Relaxed structures from a DFT study of the intrinsic stacking fault on (111) in a random zinc-blende Ga0.5Al0.5As alloy

They can include metastable forms and reference structures, such as a clean host or a free molecule. Learned potentials proposed many of the starting structures, and made any amorphous part.

The alloy (36 Al, 72 As and 36 Ga atoms), relaxed in r2SCAN:
144
Lattice="12.0372 -6.9497 0 0 13.8994 0 2.0062 1.1583 19.6869" pbc="T T T"
Al 8.027 -2.313 0.402
Ga 12.04 -2.319 0.396
Ga 2.006 1.157 0.4
Al 6.02 1.164 0.402
Al 10.031 1.157 0.405
Al 4.015 4.637 0.4
Ga 8.028 4.638 0.402
Ga 12.041 4.634 0.398
Ga 2.007 8.105 0.401
Al 6.019 8.108 0.404
Al 10.035 8.109 0.403
Ga 4.011 11.584 0.398
As 8.023 -2.315 2.859
As 12.035 -2.317 2.856
As 2.004 1.157 2.857
As 6.018 1.157 2.858
As 10.028 1.159 2.86
As 4.011 4.634 2.856
As 8.028 4.634 2.86
As 12.035 4.631 2.858
As 2.004 8.107 2.859
As 6.019 8.109 2.859
As 10.031 8.11 2.857
As 4.013 11.58 2.858
Ga 12.035 -4.628 3.681
Al 6.017 -1.159 3.685
Ga 10.031 -1.162 3.685
Ga 4.009 2.319 3.681
Al 8.021 2.316 3.685
Al 12.033 2.314 3.681
Ga 2.003 5.788 3.681
Ga 6.019 5.793 3.683
Al 10.033 5.796 3.682
Al 4.014 9.262 3.683
Ga 8.028 9.267 3.686
Al 2.004 12.737 3.678
As 12.036 -4.63 6.148
As 6.018 -1.161 6.149
As 4.014 2.313 6.149
As 8.026 2.319 6.149
As 12.036 2.317 6.149
As 2.001 5.791 6.149
As 6.021 5.79 6.149
As 10.034 5.796 6.148
As 4.01 9.262 6.148
As 2.007 12.738 6.145
As 10.031 -1.157 6.152
As 8.027 9.267 6.152
Ga 8.029 -2.319 6.979
Ga 12.032 -2.317 6.977
Al 2.003 1.157 6.97
Al 6.025 1.156 6.973
Ga 10.032 1.159 6.981
Al 4.008 4.634 6.967
Al 8.031 4.635 6.975
Ga 12.035 4.633 6.981
Al 2.002 8.105 6.976
Ga 6.023 8.109 6.977
Ga 10.033 8.114 6.978
Al 4.014 11.578 6.974
As 8.026 -2.315 9.446
As 12.036 -2.317 9.444
As 2.003 1.16 9.437
As 6.019 1.16 9.44
As 10.03 1.155 9.447
As 4.01 4.636 9.436
As 8.023 4.632 9.44
As 12.038 4.631 9.446
As 2.006 8.107 9.442
As 6.022 8.109 9.444
As 10.032 8.107 9.445
As 4.012 11.583 9.438
Ga 12.033 -4.631 10.267
Al 6.016 -1.157 10.257
Ga 10.033 -1.162 10.266
Al 4.009 2.319 10.257
Ga 8.027 2.316 10.268
Ga 12.035 2.313 10.266
Ga 2.003 5.792 10.263
Al 6.019 5.791 10.258
Al 10.029 5.786 10.257
Al 4.014 9.269 10.26
Ga 8.03 9.269 10.263
Al 2.007 12.744 10.257
As 12.038 -4.634 12.723
As 6.02 -1.158 12.713
As 10.03 -1.16 12.723
As 4.014 2.317 12.714
As 8.026 2.316 12.724
As 12.04 2.317 12.723
As 2.009 5.791 12.719
As 6.018 5.791 12.716
As 10.033 5.792 12.714
As 4.012 9.267 12.717
As 8.025 9.267 12.721
As 2.005 12.742 12.715
Ga 10.031 -3.478 13.538
Ga 4.012 -0.002 13.536
Al 8.022 -0.002 13.538
Al 12.039 -0.003 13.534
Al 2.009 3.475 13.535
Al 6.018 3.475 13.536
Ga 10.033 3.478 13.537
Ga 8.027 6.949 13.536
Ga 12.036 6.947 13.538
Al 4.015 6.951 13.535
Al 2.008 10.429 13.537
Ga 6.016 10.427 13.538
As 10.029 -3.475 15.997
As 4.01 -0.001 15.992
As 8.026 0.002 15.994
As 12.035 0.001 15.992
As 2.005 3.471 15.992
As 6.018 3.475 15.993
As 10.03 3.473 15.995
As 4.01 6.948 15.992
As 8.02 6.952 15.994
As 12.038 6.95 15.995
As 2.004 10.422 15.995
As 6.018 10.423 15.995
Al 8.021 -2.311 16.812
Ga 12.041 -2.315 16.812
Al 2.008 1.156 16.814
Ga 6.014 1.156 16.812
Al 10.032 1.158 16.816
Ga 4.007 4.631 16.814
Al 8.025 4.635 16.81
Ga 12.038 4.634 16.812
Ga 2.007 8.104 16.816
Al 6.011 8.108 16.812
Al 10.03 8.104 16.808
Ga 4.011 11.582 16.81
As 8.029 -2.317 19.27
As 12.037 -2.317 19.269
As 2.007 1.158 19.269
As 6.021 1.161 19.269
As 10.032 1.161 19.272
As 4.017 4.632 19.27
As 8.027 4.637 19.267
As 12.04 4.633 19.271
As 2.006 8.109 19.271
As 6.022 8.11 19.269
As 10.033 8.113 19.267
As 4.014 11.581 19.268

The alloy (36 Al, 72 As and 36 Ga atoms), relaxed in r2SCAN:
144
Lattice="12.0372 -6.9497 0 0 13.8994 0 -2.0062 1.1583 19.6869" pbc="T T T"
Al 10.033 -5.791 0.403
Ga 4.008 -2.315 0.399
Al 8.025 -2.313 0.401
Ga 2.003 1.157 0.399
Al 6.017 1.164 0.404
Al 10.029 1.157 0.404
Ga 0.001 4.631 0.396
Al 4.012 4.637 0.401
Ga 8.025 4.638 0.401
Ga 2.004 8.105 0.4
Al 6.017 8.108 0.404
Ga 0.001 11.584 0.399
As 10.032 -5.79 2.857
As 8.023 -2.315 2.858
As 2.007 1.156 2.857
As 6.018 1.157 2.859
As 10.028 1.16 2.86
As 0.001 4.634 2.855
As 4.014 4.635 2.856
As 8.028 4.633 2.859
As 2.007 8.107 2.858
As 6.02 8.109 2.859
As 0 11.58 2.858
As 4.015 11.58 2.859
Ga 8.026 -4.631 3.686
Al 6.017 -1.158 3.685
Ga 10.031 -1.163 3.684
Ga 0.002 2.32 3.678
Ga 4.011 2.319 3.683
Al 8.018 2.318 3.685
Ga 2.007 5.791 3.681
Ga 6.022 5.793 3.683
Al 10.031 5.794 3.682
Al 0 9.261 3.682
Al 4.014 9.263 3.681
Al 2.008 12.737 3.679
As 0.003 2.315 6.147
As 4.014 2.317 6.149
As 2.006 5.792 6.148
As 6.022 5.797 6.15
As 10.033 5.789 6.147
As -0.001 9.262 6.148
As 4.012 9.267 6.149
As 2.009 12.737 6.146
As 8.024 -4.63 6.152
As 6.016 -1.158 6.152
As 10.026 -1.159 6.151
As 8.022 2.319 6.15
Al 10.03 -5.792 6.971
Ga 4.017 -2.321 6.986
Ga 8.019 -2.316 6.979
Al 2.012 1.154 6.97
Ga 6.018 1.158 6.982
Al 10.027 1.157 6.975
Al -0.004 4.633 6.969
Al 4.016 4.635 6.969
Ga 8.023 4.635 6.98
Ga 2.011 8.109 6.98
Ga 6.019 8.115 6.978
Al 0.003 11.578 6.973
As 10.028 -5.789 9.437
As 4.013 -2.316 9.449
As 8.024 -2.316 9.445
As 2.006 1.16 9.438
As 6.017 1.156 9.447
As 10.03 1.158 9.441
As -0.002 4.636 9.437
As 4.011 4.631 9.436
As 8.025 4.632 9.446
As 2.009 8.108 9.446
As 6.02 8.107 9.445
As 0 11.583 9.438
Ga 8.02 -4.632 10.267
Al 2.003 -1.156 10.258
Ga 6.02 -1.161 10.267
Ga 10.027 -1.157 10.263
Al -0.003 2.319 10.257
Ga 4.014 2.317 10.267
Ga 8.022 2.314 10.265
Al 2.007 5.79 10.258
Al 6.015 5.785 10.257
Al 10.031 5.795 10.256
Al 0.001 9.269 10.26
Ga 4.017 9.268 10.264
As 8.024 -4.634 12.723
As 2.006 -1.157 12.714
As 6.017 -1.159 12.724
As 10.033 -1.158 12.719
As 0.001 2.317 12.714
As 4.012 2.316 12.724
As 8.026 2.317 12.722
As 2.005 5.791 12.716
As 6.019 5.792 12.714
As 10.029 5.792 12.714
As -0.002 9.267 12.717
As 4.012 9.267 12.721
Al 10.034 -3.475 13.534
Al 4.009 -0.002 13.539
Al 8.026 -0.003 13.534
Al 2.005 3.475 13.537
Ga 6.02 3.478 13.537
Al 10.032 3.48 13.538
Ga 4.014 6.949 13.537
Ga 8.023 6.947 13.538
Al 0.003 6.951 13.535
Ga 2.004 10.427 13.538
Ga 6.019 10.422 13.538
Ga -0.001 13.897 13.537
As 6.02 -3.475 15.998
As 10.032 -3.479 15.991
As 0.001 -0.001 15.993
As 4.017 0.002 15.994
As 8.026 0.001 15.992
As 2.009 3.474 15.994
As 6.021 3.473 15.995
As 10.032 3.472 15.995
As 0.001 6.948 15.991
As 4.011 6.951 15.995
As 8.029 6.95 15.994
As 2.009 10.423 15.995
Al 10.035 -5.793 16.813
Al 4.011 -2.311 16.813
Ga 8.031 -2.314 16.811
Ga 2.003 1.156 16.812
Al 6.022 1.158 16.816
Ga 10.034 1.154 16.816
Ga -0.003 4.631 16.814
Al 4.015 4.635 16.81
Ga 8.028 4.634 16.812
Al 2.001 8.107 16.812
Al 6.021 8.104 16.808
Ga 0.001 11.582 16.811
As 10.029 -5.791 19.269
As 4.014 -2.317 19.27
As 8.021 -2.317 19.269
As 2.006 1.161 19.27
As 6.016 1.162 19.272
As 10.028 1.159 19.271
As 0.001 4.632 19.27
As 4.011 4.636 19.267
As 8.024 4.633 19.271
As 2.007 8.109 19.269
As 6.018 8.113 19.266
As -0.002 11.581 19.268

The alloy (36 Al, 72 As and 36 Ga atoms), relaxed in r2SCAN:
144
Lattice="12.0372 -6.9497 0 0 13.8994 0 0 -2.3166 19.6867" pbc="T T T"
Al 10.034 -5.793 0.403
Ga 4.009 -2.317 0.398
Al 8.026 -2.315 0.402
Ga 2.004 1.155 0.4
Al 6.019 1.161 0.403
Al 10.03 1.155 0.403
Ga 0.002 4.629 0.396
Al 4.013 4.634 0.401
Ga 8.026 4.636 0.402
Ga 2.006 8.103 0.4
Al 6.018 8.106 0.405
Ga 0.002 11.582 0.399
As 10.031 -5.789 2.858
As 4.014 -2.318 2.858
As 8.024 -2.315 2.859
As 2.006 1.158 2.857
As 6.018 1.159 2.858
As 10.028 1.161 2.858
As -0.001 4.634 2.856
As 4.013 4.635 2.857
As 8.026 4.635 2.86
As 12.035 4.632 2.859
As 2.007 8.108 2.858
As 6.021 8.109 2.86
Ga 8.028 -4.631 3.687
Al 2.006 -1.16 3.679
Al 6.018 -1.157 3.685
Ga 10.03 -1.159 3.684
Ga -0.001 2.32 3.68
Ga 4.009 2.322 3.683
Al 8.021 2.319 3.684
Al 12.035 2.312 3.681
Ga 2.007 5.789 3.681
Ga 6.019 5.792 3.684
Al 10.029 5.797 3.682
Al 4.015 9.263 3.682
As 12.034 -4.634 6.148
As 2.008 -1.163 6.146
As 6.019 -1.157 6.15
As 4.013 2.315 6.149
As 8.025 2.323 6.149
As 2.004 5.789 6.148
As 10.029 5.793 6.148
As 0.001 9.265 6.146
As 4.014 9.265 6.147
As 8.026 -4.631 6.154
As 10.03 -1.157 6.151
As 6.021 5.791 6.151
Ga 10.027 -5.792 6.979
Al 4.018 -2.319 6.976
Ga 8.025 -2.315 6.979
Al 12.034 -2.32 6.972
Al 2.002 1.157 6.97
Al 6.024 1.16 6.974
Ga 10.028 1.159 6.978
Ga 4.015 4.635 6.973
Ga 8.026 4.639 6.983
Al 12.033 4.633 6.974
Al 2.009 8.105 6.971
Ga 6.023 8.106 6.979
As 10.03 -5.792 9.445
As 4.013 -2.316 9.441
As 8.024 -2.319 9.446
As 2.004 1.161 9.438
As 6.016 1.156 9.439
As 10.031 1.156 9.445
As -0.001 4.632 9.44
As 4.015 4.634 9.441
As 8.025 4.632 9.447
As 12.034 4.634 9.439
As 2.006 8.108 9.437
As 6.02 8.109 9.445
Ga 8.026 -4.637 10.266
Ga 12.034 -4.632 10.263
Al 2.003 -1.156 10.258
Ga 6.021 -1.159 10.268
Ga 10.029 -1.162 10.265
Al 4.012 2.316 10.258
Al 8.022 2.31 10.257
Al 2.008 5.793 10.259
Ga 6.022 5.794 10.263
Ga 10.027 5.793 10.268
Al 0 9.268 10.256
Al 4.01 9.266 10.257
As 8.023 -4.635 12.723
As 2.007 -1.159 12.715
As 6.019 -1.16 12.724
As 10.033 -1.159 12.722
As 0.002 2.316 12.719
As 4.012 2.316 12.716
As 8.026 2.316 12.714
As 12.036 2.316 12.714
As 2.005 5.791 12.716
As 6.018 5.791 12.721
As 10.031 5.79 12.723
As 4.013 9.266 12.713
Al 6.016 -3.477 13.538
Al 10.032 -3.479 13.534
Al 0.003 0 13.535
Al 4.012 0 13.537
Ga 8.027 0.003 13.537
Al 2.009 3.476 13.535
Ga 6.02 3.474 13.536
Ga 10.03 3.472 13.538
Ga 8.025 6.946 13.538
Al 0.002 6.954 13.537
Ga 4.01 6.952 13.538
Ga 2.006 10.422 13.536
As 6.022 -3.47 15.994
As 10.03 -3.471 15.992
As 0 -0.001 15.992
As 4.014 0.002 15.994
As 8.026 0.001 15.996
As 2.006 3.475 15.991
As 6.016 3.479 15.994
As 10.034 3.478 15.995
As 0 6.95 15.994
As 4.014 6.95 15.995
As 8.024 6.953 15.997
As 2.005 10.426 15.992
Ga 10.036 -5.787 16.812
Ga 4.008 -2.317 16.812
Al 8.027 -2.315 16.816
Ga 2.002 1.158 16.814
Al 6.02 1.163 16.81
Ga 10.033 1.161 16.812
Ga 0.002 4.631 16.815
Al 4.006 4.635 16.812
Al 8.025 4.631 16.808
Ga 2.006 8.109 16.81
Al 6.015 8.115 16.813
Al 0.003 11.583 16.814
As 10.029 -5.794 19.269
As 4.013 -2.316 19.269
As 8.024 -2.316 19.272
As 2.009 1.155 19.27
As 6.018 1.159 19.267
As 10.032 1.156 19.271
As -0.001 4.631 19.27
As 4.014 4.632 19.269
As 8.026 4.636 19.267
As 2.006 8.104 19.268
As 6.021 8.105 19.27
As 0 11.58 19.269

The alloy (36 Al, 72 As and 36 Ga atoms), relaxed in r2SCAN:
144
Lattice="12.0372 -6.9497 0 0 13.8994 0 -2.0062 1.1583 19.687" pbc="T T T"
Al 10.035 -5.792 0.405
Ga 4.011 -2.317 0.402
Al 8.028 -2.315 0.401
Ga 2.006 1.157 0.403
Al 6.021 1.161 0.406
Al 10.032 1.154 0.404
Ga 0.003 4.63 0.398
Al 4.014 4.635 0.403
Ga 8.027 4.635 0.404
Ga 2.006 8.104 0.403
Al 6.019 8.106 0.406
Ga 0.003 11.583 0.401
As 10.031 -5.789 2.861
As 8.023 -2.316 2.858
As 2.004 1.159 2.861
As 6.016 1.157 2.862
As 10.028 1.158 2.859
As -0.001 4.634 2.858
As 4.011 4.635 2.859
As 8.024 4.633 2.862
As 2.005 8.109 2.862
As 6.019 8.109 2.861
As -0.003 11.583 2.86
As 4.012 11.581 2.862
Ga 8.027 -4.632 3.682
Al 6.018 -1.159 3.68
Ga 10.03 -1.163 3.68
Ga -0.002 2.322 3.678
Ga 4.008 2.32 3.679
Al 8.022 2.315 3.679
Ga 2.006 5.791 3.678
Ga 6.018 5.794 3.681
Al 10.027 5.794 3.677
Al -0.004 9.264 3.677
Al 4.015 9.263 3.679
Al 2.005 12.739 3.676
As 8.025 -4.633 6.137
As 2.008 -1.159 6.135
As 6.017 -1.16 6.136
As 10.033 -1.159 6.136
As 0.001 2.318 6.136
As 4.013 2.315 6.137
As 8.023 2.316 6.135
As 2.005 5.793 6.135
As 6.021 5.788 6.138
As 10.031 5.791 6.133
As 0.002 9.267 6.134
As 4.011 9.269 6.136
Ga 6.021 -3.477 6.963
Ga 10.027 -3.473 6.957
Al 4.014 -0.001 6.962
Ga 8.026 -0.004 6.959
Al 2.009 3.477 6.956
Al 6.019 3.47 6.963
Ga 10.027 3.472 6.962
Al -0.001 6.953 6.96
Ga 4.016 6.954 6.956
Ga 8.025 6.952 6.958
Al 2.006 10.425 6.966
Al -0.001 13.899 6.96
As 6.018 -3.473 9.43
As 10.031 -3.477 9.426
As 0.003 -0.002 9.425
As 4.014 0 9.428
As 8.024 -0.001 9.427
As 2.01 3.474 9.424
As 6.018 3.478 9.428
As 10.03 3.476 9.428
As -0.002 6.946 9.424
As 4.011 6.951 9.426
As 8.023 6.953 9.426
As 2.005 10.424 9.429
Al 6.018 5.797 10.25
Al 10.03 5.797 10.247
Ga 8.021 -4.63 10.255
Al 2.008 -1.16 10.254
Ga 6.02 -1.158 10.257
Ga 10.026 -1.161 10.251
Al 0.004 2.314 10.25
Ga 4.019 2.315 10.261
Ga 8.022 2.315 10.255
Al 2.006 5.791 10.251
Al -0.001 9.262 10.251
Ga 4.015 9.267 10.257
As 2.004 -1.158 12.718
As 6.017 -1.162 12.723
As 10.033 -1.159 12.717
As 0.002 2.314 12.717
As 4.015 2.316 12.726
As 8.025 2.317 12.722
As 2.009 5.792 12.717
As 6.019 5.795 12.717
As 10.028 5.796 12.716
As -0.003 9.268 12.718
As 4.01 9.267 12.725
As 8.023 9.265 12.723
Al 10.033 -3.476 13.533
Al 4.01 -0.003 13.539
Al 8.026 -0.004 13.532
Al 2.007 3.475 13.537
Ga 6.021 3.48 13.542
Al 10.031 3.482 13.536
Ga 8.022 6.949 13.545
Al 0.003 6.952 13.533
Ga 4.014 6.95 13.545
Ga 2.002 10.427 13.544
Ga 6.018 10.421 13.542
Ga -0.002 13.896 13.545
As 6.017 -3.474 16.001
As 10.031 -3.478 15.991
As -0.002 0 16
As 4.015 0.003 15.995
As 8.024 0.002 15.991
As 2.007 3.475 15.995
As 6.019 3.474 15.999
As 10.03 3.474 15.995
As -0.001 6.948 15.991
As 4.008 6.953 16.001
As 8.027 6.952 16
As 2.006 10.424 16
Al 10.033 -5.791 16.817
Al 4.009 -2.31 16.815
Ga 8.031 -2.313 16.812
Ga 2.003 1.157 16.816
Al 6.021 1.158 16.816
Ga 10.033 1.155 16.816
Ga -0.004 4.632 16.816
Al 4.013 4.635 16.813
Ga 8.027 4.634 16.815
Al 1.998 8.108 16.815
Al 6.019 8.105 16.812
Ga -0.002 11.582 16.814
As 10.032 -5.792 19.273
As 4.016 -2.319 19.272
As 8.025 -2.319 19.27
As 2.009 1.159 19.273
As 6.02 1.159 19.272
As 10.032 1.157 19.271
As 0.004 4.631 19.272
As 4.014 4.633 19.27
As 8.027 4.631 19.273
As 2.009 8.108 19.272
As 6.021 8.111 19.27
As 0.001 11.58 19.272

The alloy (36 Al, 72 As and 36 Ga atoms), relaxed in r2SCAN:
144
Lattice="12.0372 -6.9497 0 0 13.8994 0 0 -2.3166 19.687" pbc="T T T"
Al 10.034 -5.79 0.406
Ga 4.01 -2.314 0.401
Al 8.027 -2.313 0.401
Ga 2.005 1.158 0.403
Al 6.02 1.163 0.406
Al 10.03 1.156 0.405
Ga 0.002 4.632 0.398
Al 4.013 4.637 0.403
Ga 8.026 4.637 0.405
Ga 2.005 8.106 0.403
Al 6.018 8.109 0.405
Ga 0.001 11.585 0.401
As 10.032 -5.792 2.862
As 4.013 -2.321 2.861
As 8.025 -2.319 2.858
As 2.005 1.156 2.86
As 6.018 1.155 2.862
As 10.029 1.156 2.86
As 0.001 4.632 2.858
As 4.012 4.632 2.859
As 8.025 4.63 2.863
As 12.035 4.63 2.861
As 2.007 8.106 2.862
As 6.021 8.107 2.86
Ga 8.028 -4.634 3.683
Al 2.006 -1.162 3.675
Al 6.019 -1.161 3.68
Ga 10.031 -1.165 3.68
Ga -0.001 2.32 3.678
Ga 4.009 2.318 3.679
Al 8.023 2.313 3.68
Al 12.034 2.312 3.677
Ga 2.008 5.789 3.678
Ga 6.018 5.792 3.681
Al 10.028 5.791 3.678
Al 4.016 9.261 3.678
As 8.026 -4.633 6.138
As 2.005 -1.157 6.134
As 6.016 -1.159 6.135
As 10.034 -1.158 6.136
As 0 2.318 6.136
As 4.013 2.316 6.137
As 8.023 2.317 6.136
As 2.004 5.795 6.135
As 6.022 5.79 6.137
As 10.03 5.793 6.135
As 0.001 9.268 6.134
As 4.011 9.27 6.135
Al 12.033 -6.949 6.961
Ga 6.023 -3.475 6.962
Ga 10.029 -3.474 6.956
Al 4.012 -0.001 6.962
Ga 8.025 -0.006 6.959
Al 12.036 0.004 6.961
Al 2.006 3.477 6.956
Al 6.018 3.475 6.963
Ga 10.028 3.476 6.962
Ga 4.018 6.952 6.956
Ga 8.024 6.951 6.961
Al 2.005 10.427 6.964
As 6.021 -3.476 9.428
As 10.03 -3.475 9.426
As 0 0 9.427
As 4.015 0 9.427
As 8.027 0.004 9.427
As 12.035 0.001 9.426
As 2.005 3.471 9.423
As 6.015 3.478 9.428
As 10.031 3.478 9.429
As 4.011 6.948 9.425
As 8.023 6.952 9.429
As 2.006 10.425 9.427
Al 8.023 2.324 10.249
Al 2.003 5.787 10.249
Al 4.013 9.264 10.248
Ga 8.027 -4.633 10.255
Ga 12.033 -4.634 10.253
Al 2.009 -1.16 10.255
Ga 6.027 -1.16 10.254
Ga 10.027 -1.16 10.256
Al 4.013 2.316 10.255
Ga 6.019 5.796 10.258
Ga 10.027 5.795 10.257
Al -0.001 9.269 10.251
As 8.024 -4.637 12.722
As 2.009 -1.162 12.719
As 6.023 -1.16 12.721
As 10.031 -1.158 12.722
As 0.003 2.317 12.718
As 4.014 2.316 12.72
As 8.026 2.318 12.717
As 12.035 2.321 12.718
As 2.005 5.793 12.716
As 6.017 5.792 12.725
As 10.028 5.789 12.723
As 4.011 9.265 12.715
Al 6.016 -3.478 13.536
Al 10.032 -3.479 13.533
Al 0.002 -0.002 13.533
Al 4.015 -0.002 13.537
Ga 8.027 0.004 13.542
Al 2.009 3.477 13.534
Ga 6.021 3.475 13.544
Ga 10.028 3.473 13.546
Ga 8.024 6.946 13.543
Al 0.001 6.955 13.536
Ga 4.009 6.952 13.544
Ga 2.006 10.42 13.545
As 6.021 -3.473 15.993
As 10.031 -3.474 15.992
As 0 -0.003 15.991
As 4.014 -0.001 15.995
As 8.026 -0.002 15.999
As 2.005 3.473 15.991
As 6.015 3.477 16
As 10.034 3.476 16.001
As 0 6.947 15.994
As 4.012 6.948 16
As 8.024 6.95 16.001
As 2.006 10.423 16
Ga 10.038 -5.789 16.813
Ga 4.01 -2.318 16.815
Al 8.027 -2.318 16.816
Ga 2.002 1.156 16.815
Al 6.02 1.16 16.814
Ga 10.034 1.159 16.815
Ga 0.002 4.63 16.817
Al 4.005 4.632 16.815
Al 8.025 4.63 16.813
Ga 2.004 8.106 16.815
Al 6.015 8.114 16.814
Al 0.003 11.583 16.817
As 10.03 -5.791 19.271
As 4.013 -2.313 19.272
As 8.024 -2.313 19.272
As 2.009 1.158 19.272
As 6.018 1.161 19.271
As 10.032 1.159 19.273
As -0.001 4.635 19.271
As 4.014 4.635 19.272
As 8.026 4.639 19.271
As 2.006 8.108 19.272
As 6.021 8.109 19.272
As 0 11.584 19.273

The alloy (36 Al, 72 As and 36 Ga atoms), relaxed in r2SCAN:
144
Lattice="12.0372 -6.9497 0 0 13.8994 0 2.0062 1.1583 19.6872" pbc="T T T"
Al 8.025 -2.315 0.401
Ga 12.039 -2.32 0.399
Ga 2.003 1.157 0.403
Al 6.018 1.161 0.406
Al 10.029 1.154 0.405
Al 4.012 4.635 0.402
Ga 8.025 4.635 0.404
Ga 12.037 4.633 0.401
Ga 2.004 8.104 0.403
Al 6.017 8.107 0.405
Al 10.032 8.107 0.406
Ga 4.009 11.583 0.401
As 8.026 -2.316 2.858
As 12.04 -2.315 2.859
As 2.007 1.159 2.86
As 6.019 1.158 2.862
As 10.031 1.158 2.86
As 4.014 4.635 2.859
As 8.027 4.633 2.862
As 12.037 4.633 2.86
As 2.008 8.109 2.862
As 6.022 8.109 2.86
As 10.034 8.11 2.862
As 4.015 11.582 2.861
Ga 12.037 -4.628 3.678
Al 6.02 -1.159 3.68
Ga 10.032 -1.163 3.68
Ga 4.01 2.32 3.679
Al 8.024 2.315 3.679
Al 12.035 2.314 3.677
Ga 2.009 5.791 3.678
Ga 6.02 5.794 3.68
Al 10.03 5.794 3.679
Al 4.017 9.263 3.677
Ga 8.029 9.267 3.683
Al 2.007 12.74 3.675
As 12.036 -4.632 6.136
As 6.017 -1.16 6.135
As 10.033 -1.159 6.137
As 4.011 2.315 6.138
As 8.023 2.316 6.135
As 12.038 2.317 6.134
As 2.003 5.793 6.135
As 6.02 5.788 6.136
As 10.03 5.79 6.135
As 4.009 9.269 6.134
As 8.026 9.266 6.138
As 2.004 12.74 6.133
Ga 10.029 -3.474 6.958
Al 4.011 -0.002 6.961
Ga 8.027 -0.003 6.96
Al 12.036 0.004 6.96
Al 2.004 3.478 6.957
Al 6.019 3.472 6.963
Ga 10.028 3.471 6.963
Ga 4.014 6.951 6.955
Ga 8.023 6.951 6.959
Al 12.034 6.951 6.961
Al 2.002 10.425 6.965
Ga 6.021 10.421 6.961
As 10.03 -3.472 9.428
As 4.012 -0.001 9.426
As 8.028 -0.002 9.427
As 12.036 0 9.426
As 2.006 3.474 9.425
As 6.02 3.473 9.426
As 10.032 3.479 9.43
As 4.011 6.946 9.424
As 8.023 6.952 9.427
As 12.038 6.955 9.426
As 2.002 10.427 9.428
As 6.018 10.422 9.428
Al 6.019 -1.16 10.247
Al 10.032 5.8 10.249
Al 4.009 9.263 10.248
Ga 12.033 -4.628 10.26
Ga 10.033 -1.159 10.258
Al 4.014 2.314 10.254
Ga 8.033 2.314 10.254
Ga 12.033 2.314 10.259
Ga 2.002 5.791 10.252
Al 6.019 5.79 10.25
Ga 8.027 9.268 10.255
Al 2.004 12.746 10.253
As 12.035 -4.634 12.725
As 6.017 -1.159 12.714
As 10.03 -1.162 12.724
As 4.015 2.314 12.719
As 8.029 2.315 12.722
As 12.038 2.318 12.724
As 2.01 5.792 12.718
As 6.021 5.792 12.717
As 10.031 5.794 12.717
As 4.011 9.268 12.716
As 8.024 9.267 12.724
As 2.004 12.746 12.72
Ga 10.03 -3.478 13.544
Ga 4.013 -0.004 13.546
Al 8.022 -0.003 13.537
Al 12.039 -0.004 13.533
Al 2.009 3.474 13.534
Al 6.021 3.474 13.536
Ga 10.033 3.48 13.542
Ga 12.034 6.949 13.546
Al 4.016 6.952 13.534
Ga 8.027 6.95 13.544
Al 2.008 10.431 13.536
Ga 6.016 10.427 13.543
As 10.031 -3.473 16.002
As 4.013 0 16
As 8.028 0.003 15.994
As 12.038 0.001 15.992
As 2.007 3.472 15.992
As 6.021 3.475 15.994
As 10.033 3.474 15.999
As 4.013 6.948 15.991
As 8.022 6.953 16
As 12.04 6.952 16.001
As 2.007 10.423 15.995
As 6.019 10.424 15.999
Al 8.021 -2.31 16.814
Ga 12.044 -2.313 16.813
Al 2.01 1.159 16.817
Ga 6.017 1.158 16.815
Al 10.034 1.158 16.816
Ga 4.009 4.632 16.815
Al 8.026 4.635 16.813
Ga 12.04 4.634 16.815
Ga 2.009 8.104 16.817
Al 6.011 8.108 16.815
Al 10.032 8.105 16.812
Ga 4.011 11.582 16.815
As 8.026 -2.319 19.272
As 12.035 -2.319 19.271
As 2.004 1.157 19.273
As 6.018 1.16 19.272
As 10.029 1.159 19.272
As 4.014 4.631 19.272
As 8.023 4.633 19.27
As 12.037 4.63 19.273
As 2.004 8.107 19.272
As 6.018 8.108 19.272
As 10.03 8.111 19.27
As 4.011 11.58 19.272
